Relaxed structures: amorphous Sn52Ga27In11Zn10 oxide

A learned potential made each cell by melting and quenching, and DFT then relaxed it at 0 K.

A cell of the glass, with its volume free (Ga10In4O63Sn19Zn4), relaxed in r2SCAN+rVV10:
100
Lattice="10.9333 0 0 0 10.9333 0 0 0 10.9333" pbc="T T T"
Sn 5.277 5.531 0.033
O 2.693 7.633 0.118
O 7.848 9.667 0.224
O 5.327 0.081 0.315
O 2.887 2.119 0.328
Sn 7.191 2.959 0.409
O 5.258 3.525 0.535
Sn 9.181 5.475 0.562
Sn 5.926 9.033 0.679
O 3.378 5.206 0.952
O 0.196 5.483 1.059
Sn 3.476 0.192 1.162
O 5.423 7.121 1.171
O 8.985 3.485 1.27
O 9.786 0.204 1.387
In 0.288 1.922 1.454
O 1.551 0.204 1.831
Sn 3.584 3.376 1.818
O 6.983 1.652 1.912
Zn 3.399 7.498 1.914
Sn 0.144 9.688 1.884
Ga 7.97 10.805 1.879
O 4.15 9.335 1.955
O 8.589 6.444 2.164
O 1.332 8.261 2.471
O 6.786 9.45 2.46
O 4.131 1.549 2.604
O 1.724 3.321 2.555
Zn 8.742 2.52 3.029
O 10.55 2.03 3.388
O 4.741 3.937 3.426
Ga 9.64 7.092 3.431
O 9.769 8.979 3.416
O 3.013 6.436 3.534
O 8.299 0.55 3.619
Sn 5.768 2.02 3.752
In 5.236 9.065 3.862
O 0.29 6.376 4.153
Ga 1.754 7.685 4.189
O 7.414 3.044 4.32
O 5.614 7.033 4.285
Sn 0.996 3.044 4.4
O 5.58 0.106 4.467
O 3.189 9.052 4.58
Sn 4.274 5.496 4.744
Sn 8.748 10.159 4.915
O 8.873 6.442 5.141
O 10.256 3.804 5.299
O 7.345 8.866 5.288
O 1.57 1.479 5.49
O 2.517 4.049 5.509
Ga 10.483 5.606 5.647
Sn 7.027 6.89 5.694
O 5.094 2.209 5.792
O 5.971 5.002 5.801
O 10.395 10.402 5.945
In 8.575 2.709 6.017
O 1.279 8.116 5.986
O 7.773 0.605 6.314
Sn 5.737 0.07 6.446
O 3.748 6.452 6.531
Sn 2.928 9.297 6.534
Sn 3.112 2.173 6.577
O 5.079 9.039 6.619
O 3.692 0.233 6.934
Ga 5.72 3.643 7.018
Ga 10.861 8.941 6.95
Zn 0.347 0.828 7.266
O 0.318 5.528 7.267
O 7.316 3.078 7.613
In 2.484 5.254 7.643
O 6.874 6.948 7.632
O 9.746 2.026 7.696
O 4.022 3.564 7.76
O 9.699 7.959 7.916
O 1.184 9.928 7.946
O 1.776 1.974 8.074
Sn 5.056 7.527 8.139
O 6.084 0.564 8.336
Ga 7.941 0.979 8.322
O 3.196 8.348 8.285
O 9.121 10.519 8.609
Ga 10.268 6.328 8.715
O 4.535 5.894 9.193
Ga 9.777 2.904 9.342
O 1.021 6.977 9.274
Zn 4.755 10.622 9.404
O 1.987 4.447 9.509
O 9.733 4.71 9.555
O 5.59 8.772 9.63
Sn 1.827 8.888 9.7
Ga 1.963 2.603 9.75
Sn 9.17 9.018 9.815
O 8.198 2.008 9.937
O 9.165 7.073 10.207
O 2.92 10.486 10.204
O 0.235 2.271 10.38
O 7.239 4.963 10.824
O 0.08 9.22 10.776
Sn 1.714 5.896 10.882

A cell of the glass, with its volume free (Ga10In4O62Sn19Zn3), relaxed in r2SCAN+rVV10:
98
Lattice="10.6393 0 0 0 10.6393 0 0 0 10.6393" pbc="T T T"
Sn 5.978 8.83 0.092
Sn 3.135 3.411 0.197
O 4.021 5.273 0.252
O 6.672 6.895 0.348
Sn 0.597 0.757 0.535
Sn 5.956 1.946 0.592
O 6.7 4.096 0.628
O 9.606 5.364 0.642
O 1.159 9.356 0.63
O 9.282 0.404 0.744
O 4.17 8.272 0.882
O 1.602 6.433 1.101
Zn 8.421 6.868 1.255
Ga 3.448 6.6 1.473
O 4.358 2.675 1.727
O 9.42 3.109 1.74
O 9.346 8.465 1.81
O 6.487 9.325 1.913
O 1.974 3.651 2.003
Sn 0.215 4.64 2.122
Sn 0.711 8.077 2.148
O 7.153 1.428 2.175
Sn 8.263 10.211 2.219
O 1.455 0.946 2.384
Ga 4.151 9.252 2.49
Zn 6.301 5.071 2.651
O 4.593 5.912 2.773
O 2.725 7.912 2.984
O 0.074 6.413 3.141
Sn 3.081 2.119 3.188
O 3.998 0.245 3.282
O 7.731 6.41 3.25
O 9.459 0.86 3.408
Sn 8.472 2.678 3.412
O 6.76 3.641 3.833
O 9.9 4.171 3.927
O 0.431 9.039 3.943
O 5.019 8.487 3.997
O 7.861 9.607 4.101
Sn 0.701 0.451 4.199
Sn 3.935 6.739 4.474
Sn 6.913 7.87 4.558
Sn 9.42 6.015 4.669
O 1.699 2.145 4.758
O 2.582 5.368 4.812
O 4.165 2.551 4.863
O 6.246 0.873 5.253
Ga 5.964 2.707 5.275
O 2.28 10.245 5.345
O 8.471 2.259 5.409
O 5.733 6.312 5.364
In 4.531 10.259 5.401
Sn 8.141 0.282 5.578
O 8.602 7.585 5.588
Sn 1.309 8.487 5.747
O 10.164 0.141 5.778
O 0.406 6.63 6.005
O 3.255 7.863 6.079
O 6.222 8.991 6.2
O 8.589 5.018 6.253
Ga 2.912 2.156 6.363
Sn 1.947 5.204 6.677
O 6.55 3.373 6.902
Ga 8.505 3.261 7.076
In 6.563 5.444 7.079
O 4.111 0.816 7.178
O 3.141 3.757 7.189
O 0.562 9.145 7.427
Ga 0.153 0.426 7.48
O 0.279 4.439 7.49
O 8.201 10.492 7.556
O 1.624 1.572 7.745
O 9.637 2.003 7.877
In 9.643 6.166 7.898
Sn 7.228 8.796 7.91
O 7.736 6.946 8.118
O 2.22 6.489 8.197
In 3.857 7.647 8.165
O 5.191 5.927 8.54
Ga 0.642 2.97 8.612
O 8.463 4.409 8.743
O 5.404 8.811 8.782
O 2.763 9.377 8.993
Sn 3.694 0.578 9.137
Ga 0.907 8.887 9.313
O 10.536 10.57 9.305
O 10.56 7.304 9.421
Ga 8.655 0.429 9.526
O 4.611 2.53 9.714
O 1.719 4.13 9.705
O 7.728 9.425 9.82
O 7.569 1.915 9.941
Zn 1.264 5.972 9.869
Ga 5.769 5.453 10.23
O 10.48 2.497 10.256
O 2.385 1.408 10.475
Sn 8.71 3.576 10.534
O 5.134 0.139 10.582

A cell of the glass, with its volume free (Ga10In4O63Sn19Zn4), relaxed in r2SCAN+rVV10:
100
Lattice="10.7225 0 0 0 10.7225 0 0 0 10.7225" pbc="T T T"
O 10.321 2.976 0.111
O 2.625 3.73 0.308
In 6.501 5.51 0.374
O 9.658 5.693 0.527
O 9.309 8.485 0.602
O 8.74 0.895 0.734
O 5.941 7.53 0.691
Zn 4.411 2.998 0.798
Sn 4.184 8.353 1.037
O 3.23 6.561 1.144
O 0.164 10.299 1.625
O 0.992 2.025 1.744
O 0.785 7.487 1.669
O 6.396 1.805 1.773
Ga 9.772 2.171 1.79
O 5.569 4.319 1.823
O 8.535 3.581 1.924
Sn 2.031 0.27 2.072
O 7.621 6.215 2.13
O 5.506 9.556 2.125
O 2.826 9.207 2.232
O 3.601 1.746 2.287
Ga 9.331 5.334 2.395
O 0.499 4.662 2.63
Sn 6.785 7.992 2.581
Sn 10.092 8.674 2.594
Sn 1.909 6.134 2.688
Ga 6.902 3.361 2.77
O 8.242 9.456 2.863
In 5.294 0.625 3.181
Sn 2.011 3.018 3.154
O 3.163 4.598 3.153
O 5.015 7.135 3.519
O 9.793 6.92 3.57
O 9.68 1.921 3.71
Zn 4.902 5.025 3.83
O 1.746 1.059 3.981
Zn 3.573 8.536 4.104
O 8.56 4.691 4.165
O 2.22 7.164 4.336
In 8.731 0.149 4.447
O 6.003 3.441 4.375
O 10.48 9.577 4.417
O 6.882 1.003 4.489
O 4.054 10.334 4.523
O 7.197 7.789 4.608
O 1.271 3.711 4.89
Sn 9.898 3.449 5.072
Sn 8.641 6.476 5.195
Ga 5.624 7.188 5.441
Ga 2.668 0.323 5.451
Ga 6.561 2.37 5.848
O 4.684 5.577 5.863
O 10.04 5.284 6.105
O 3.492 1.884 6.164
Zn 2.887 6.621 6.192
O 4.253 8.226 6.181
O 8.38 2.77 6.323
Sn 0.044 9.116 6.359
O 0.226 2.207 6.487
O 9.1 7.997 6.527
O 9.076 0.048 6.642
Sn 2.012 3.091 6.7
O 7.088 6.296 6.661
O 1.533 10.32 6.7
O 1.128 7.501 6.938
O 6.074 0.829 6.994
O 5.583 3.297 7.313
O 2.152 4.966 7.263
Sn 0.352 5.796 7.732
Ga 7.451 10.504 7.736
Sn 9.54 1.95 7.84
Sn 5.578 5.252 7.845
O 6.383 8.911 7.873
Ga 4.514 8.61 8.038
Sn 4.545 1.613 8.085
O 3.714 10.435 8.135
Sn 7.933 7.621 8.235
O 4.196 6.712 8.34
O 2.586 2.413 8.55
O 10.175 3.924 8.452
O 9.639 6.724 8.835
O 7.936 1.296 8.858
O 8.593 9.46 8.955
O 0.058 0.978 9.189
O 6.95 6.183 9.154
Ga 2.345 9.989 9.377
O 1.26 6.049 9.569
O 4.963 4.56 9.732
O 0.707 9.081 9.657
O 3.624 8.716 9.9
O 5.226 1.68 10.009
In 3.199 5.567 9.983
O 7.58 3.78 10.147
Ga 9.345 4.326 10.087
Sn 1.409 2.353 10.268
Sn 9.841 10.249 10.397
Sn 0 7.26 10.529
Sn 7.138 1.897 10.626
O 2.318 0.565 10.721

A cell of the glass, with its volume free (Ga10In4O63Sn19Zn4), relaxed in r2SCAN+rVV10:
100
Lattice="10.7552 0 0 0 10.7552 0 0 0 10.7552" pbc="T T T"
O 2.465 0.493 0.044
Ga 2.66 4.528 0.182
Sn 6.916 1.171 0.421
O 5.851 2.837 0.371
Zn 6.571 4.58 0.52
O 2.853 8.785 0.715
O 0.761 3.586 0.782
O 8.522 4.125 1.072
Ga 3.849 7.165 1.066
O 2.2 6.286 1.269
O 10.463 10.283 1.323
O 7.687 7.512 1.511
Sn 6.207 8.962 1.484
O 5.482 0.104 1.619
Sn 1.699 10.262 1.627
O 0.031 7.67 1.838
O 3.166 3.811 1.948
O 5.912 4.968 2.281
O 7.531 1.551 2.372
Ga 8.589 3.014 2.5
O 4.832 7.878 2.497
O 1.991 1.152 2.74
Sn 1.336 3.156 2.701
In 9.213 8.685 2.736
Ga 4.71 3.791 3.009
Sn 1.355 6.936 3.085
O 7.252 9.527 3.174
O 1.975 9.07 3.279
O 10.213 2.67 3.366
In 7.324 5.933 3.365
Sn 6.205 0.517 3.567
O 4.867 2.039 3.61
O 1.106 5.031 3.644
O 9.053 6.79 3.986
O 8.019 3.938 4.064
O 3.095 6.672 4.125
Ga 3.212 1.34 4.202
O 10.007 9.937 4.231
O 4.426 10.289 4.215
Sn 4.416 8.175 4.443
O 2.259 2.974 4.527
O 6.099 6.967 4.727
O 4.466 4.479 4.754
Ga 2.617 4.839 4.868
O 0.634 7.521 4.975
Sn 1.097 9.527 5.06
O 7.425 0.878 5.187
Sn 9.442 3.107 5.253
O 2.255 0.4 5.522
Sn 9.778 6.717 5.892
O 10.103 1.407 6.012
Sn 8.989 10.384 5.967
O 10.352 4.684 6.062
O 8.518 8.389 6.147
O 2.792 8.61 6.087
O 5.393 8.991 6.123
O 4.815 1.342 6.436
Zn 4.9 4.457 6.55
Sn 6.72 7.523 6.557
O 2.46 5.356 6.69
Sn 3.918 10.348 6.723
O 8.1 2.993 6.818
O 0.107 9.923 6.781
O 8.054 5.954 6.857
Sn 6.649 1.606 7.103
Ga 0.833 0.986 7.237
Ga 2.151 7.173 7.163
O 5.2 6.238 7.261
O 1.415 2.772 7.523
O 0.33 6.714 7.531
O 7.694 10.662 7.553
Sn 0.772 4.592 7.828
O 5.921 3.54 7.923
O 2.461 0.147 8.015
Sn 7.808 4.462 8.171
O 6.68 8.007 8.55
O 4.655 9.755 8.609
O 3.058 7.606 8.765
O 9.661 4.086 8.886
Ga 6.545 9.906 8.903
O 0.145 1.057 9.006
O 6.134 1.132 9.102
Sn 4.98 6.806 9.137
O 9.103 8.94 9.287
Zn 4.832 2.602 9.496
Zn 1.732 1.94 9.638
O 1.434 5.312 9.61
O 6.963 5.607 9.643
Sn 2.838 9.65 9.583
O 3.114 3.194 9.738
O 0.897 9.112 9.753
Sn 9.947 10.497 10.107
In 8.173 7.393 10.177
O 9.791 6.204 10.514
In 0.812 7.213 10.511
O 8.77 1.338 10.552
O 4.267 5.628 10.623
Ga 10.013 4.387 10.743
O 5.23 7.972 10.741
O 7.147 9.886 10.678

A cell of the glass, with its volume free (Ga10In4O62Sn19Zn3), relaxed in r2SCAN+rVV10:
98
Lattice="10.6895 0 0 0 10.6895 0 0 0 10.6895" pbc="T T T"
O 8.033 10.39 0.032
O 9.004 7.704 0.136
Sn 5.135 4.759 0.446
Ga 7.43 1.517 0.51
Zn 4.034 1.617 0.486
O 6.47 8.264 0.634
O 10.39 3.249 0.681
O 3.554 3.593 0.684
Sn 1.644 4.014 0.761
O 8.115 5.19 0.934
O 0.541 5.786 0.975
O 6.089 3.226 1.216
Sn 4.541 7.66 1.199
Sn 1.043 7.778 1.496
Ga 9.764 4.77 1.589
Ga 8.252 8.593 1.646
O 10.193 9.23 1.644
Sn 0.658 0.309 1.844
O 1.854 1.957 1.818
O 5.454 5.97 2.038
O 2.825 7.046 2.056
O 2.143 9.697 2.1
O 4.617 1.03 2.225
O 7.723 1.836 2.327
Zn 7.314 5.517 2.729
O 1.885 4.394 2.818
O 4.788 8.848 2.85
O 7.603 9.864 2.861
Sn 5.803 2.459 3.043
Ga 3.654 10.311 3.034
O 8.039 7.328 3.197
O 10.291 0.906 3.342
O 9.314 4.859 3.334
O 0.48 7.328 3.371
Sn 2.321 2.606 3.68
Sn 8.412 0.693 3.881
In 2.147 6.16 3.929
O 4.196 3.416 4.051
In 6.476 8.661 4.124
O 6.621 4.145 4.219
O 2.909 0.759 4.281
O 6.442 1.331 4.545
Sn 9.702 6.496 4.455
Ga 4.945 4.898 4.91
O 4.004 6.51 4.859
O 1.16 2.996 5.145
O 9.042 2.12 5.254
O 4.968 9.597 5.446
O 0.73 5.856 5.528
O 2.333 8.766 5.592
O 7.77 10.234 5.604
O 8.443 5.503 5.668
O 9.661 8.032 5.799
Sn 7.899 3.572 5.871
O 6.75 7.676 5.939
O 0.41 10.619 5.904
Ga 3.983 8.081 6.02
Zn 2.636 0.15 6.097
Sn 0.085 1.846 6.34
Sn 5.991 0.459 6.371
O 5.555 5.16 6.623
Sn 0.655 8.778 6.745
Ga 7.165 6.091 6.891
O 4.269 1.215 6.969
Sn 8.133 8.824 7.003
O 6.908 2.136 7.061
O 10.294 3.699 7.2
O 1.847 1.645 7.334
O 2.911 4.545 7.345
Sn 0.928 5.223 7.482
O 7.716 4.4 7.743
O 4.051 7.708 7.838
O 1.32 7.146 7.908
O 6.613 9.895 8.012
Sn 3.344 2.655 8.123
O 9.77 9.272 8.05
O 7.756 7.235 8.237
O 1.916 9.782 8.151
In 4.434 5.725 8.346
O 10.253 1.418 8.392
Ga 6.707 3.125 8.638
Ga 1.33 0.699 8.981
O 4.934 3.545 8.999
Ga 2.709 8.359 9.114
O 9.847 5.267 9.186
Sn 9.991 3.231 9.293
O 1.382 3.823 9.351
O 2.917 1.428 9.659
O 6.308 5.52 9.663
O 8.047 2.684 9.854
Sn 8.215 6.158 9.882
Sn 6.131 9.77 9.988
In 9.936 9.437 10.072
O 5.795 1.017 10.321
O 1.271 8.363 10.322
O 4.167 9.031 10.309
O 3.873 6.234 10.362
O 0.368 0.436 10.574

A cell of the glass, with its volume free (Ga10In4O63Sn19Zn4), relaxed in r2SCAN+rVV10:
100
Lattice="10.685 0 0 0 10.685 0 0 0 10.685" pbc="T T T"
In 5.413 0.289 0.279
O 2.941 3.889 0.252
O 5.754 4.395 0.286
Sn 8.576 9.519 0.446
O 0.374 3.398 0.828
O 4.301 6.647 0.805
In 7.547 3.296 0.931
Sn 6.283 6.34 1.041
O 10.352 8.705 0.964
O 8.223 0.617 1.226
O 1.664 6.125 1.221
Sn 4.407 3.254 1.324
Zn 10.304 6.784 1.335
O 7.58 8.004 1.341
Ga 1.467 1.932 1.373
O 2.477 9.398 1.644
O 3.344 1.486 1.735
O 5.981 2.076 1.739
O 7.611 5.143 1.948
O 5.242 9.89 2.01
Ga 1.025 4.608 2.13
O 0.21 0.805 2.16
In 3.087 7.411 2.371
O 8.732 2.97 2.695
Sn 0.547 9.56 2.705
O 10.301 5.488 2.864
Sn 9.062 1.042 3.043
O 1.796 3.218 2.999
O 5.675 6.823 3.014
Sn 3.793 10.623 3.104
O 4.446 3.872 3.207
Zn 7.304 8.084 3.22
O 1.14 7.809 3.298
O 9.334 9.704 3.446
Zn 6.059 2.437 3.748
Sn 8.64 4.749 3.692
O 1.941 10.55 3.931
O 3.168 6.3 4.09
O 7.287 1.002 4.164
O 8.172 6.595 4.308
Ga 3.001 3.03 4.424
Sn 4.984 5.468 4.4
O 4.339 1.477 4.475
O 4.145 9.166 4.522
O 6.719 4.186 4.606
O 9.788 1.193 5.032
O 7.309 8.895 4.998
Zn 1.736 7.29 5.062
O 1.854 2.045 5.539
O 9.288 3.858 5.513
O 3.852 4.205 5.663
O 10.535 6.816 5.742
Ga 1.825 0.077 5.765
Sn 8.091 0.195 5.786
Sn 5.478 8.701 5.834
Sn 8.768 7.652 5.854
O 5.533 6.639 5.961
O 1.738 8.914 6.239
Ga 4.781 1.087 6.312
Sn 0.058 2.559 6.325
O 1.145 4.355 6.506
O 6.142 10.503 6.548
In 7.515 3.599 6.555
O 9.21 9.463 6.66
O 5.709 2.509 6.876
O 3.291 0.282 7.032
O 0.584 0.557 7.142
O 2.357 6.553 7.056
Ga 2.893 4.524 7.231
O 8.334 1.63 7.286
O 7.7 7.079 7.446
Sn 0.4 6.005 7.462
O 4.81 8.283 7.741
Sn 2.792 8.408 7.865
Sn 5.814 6.424 8.044
O 6.556 4.541 8.107
O 9.422 4.966 8.097
Ga 10.458 9.603 8.083
O 3.354 2.887 8.263
O 0.433 2.615 8.418
O 10.187 7.651 8.451
Sn 2.121 1.243 8.605
Ga 5.227 3.236 8.571
O 4.136 5.345 8.602
O 1.513 9.707 8.817
O 1.301 5.198 9.143
Ga 8.674 6.504 9.068
Sn 7.953 1.111 9.198
O 9.474 10.434 9.442
O 6.092 1.946 9.647
Sn 10.371 3.986 9.731
O 3.792 10.653 9.699
O 6.859 6.751 9.781
O 2.73 7.797 9.768
O 7.003 10.092 9.885
O 8.687 2.822 9.971
Sn 2.887 5.815 10.264
O 1.491 0.902 10.483
Ga 2.379 9.76 10.523
O 9.491 5.703 10.576
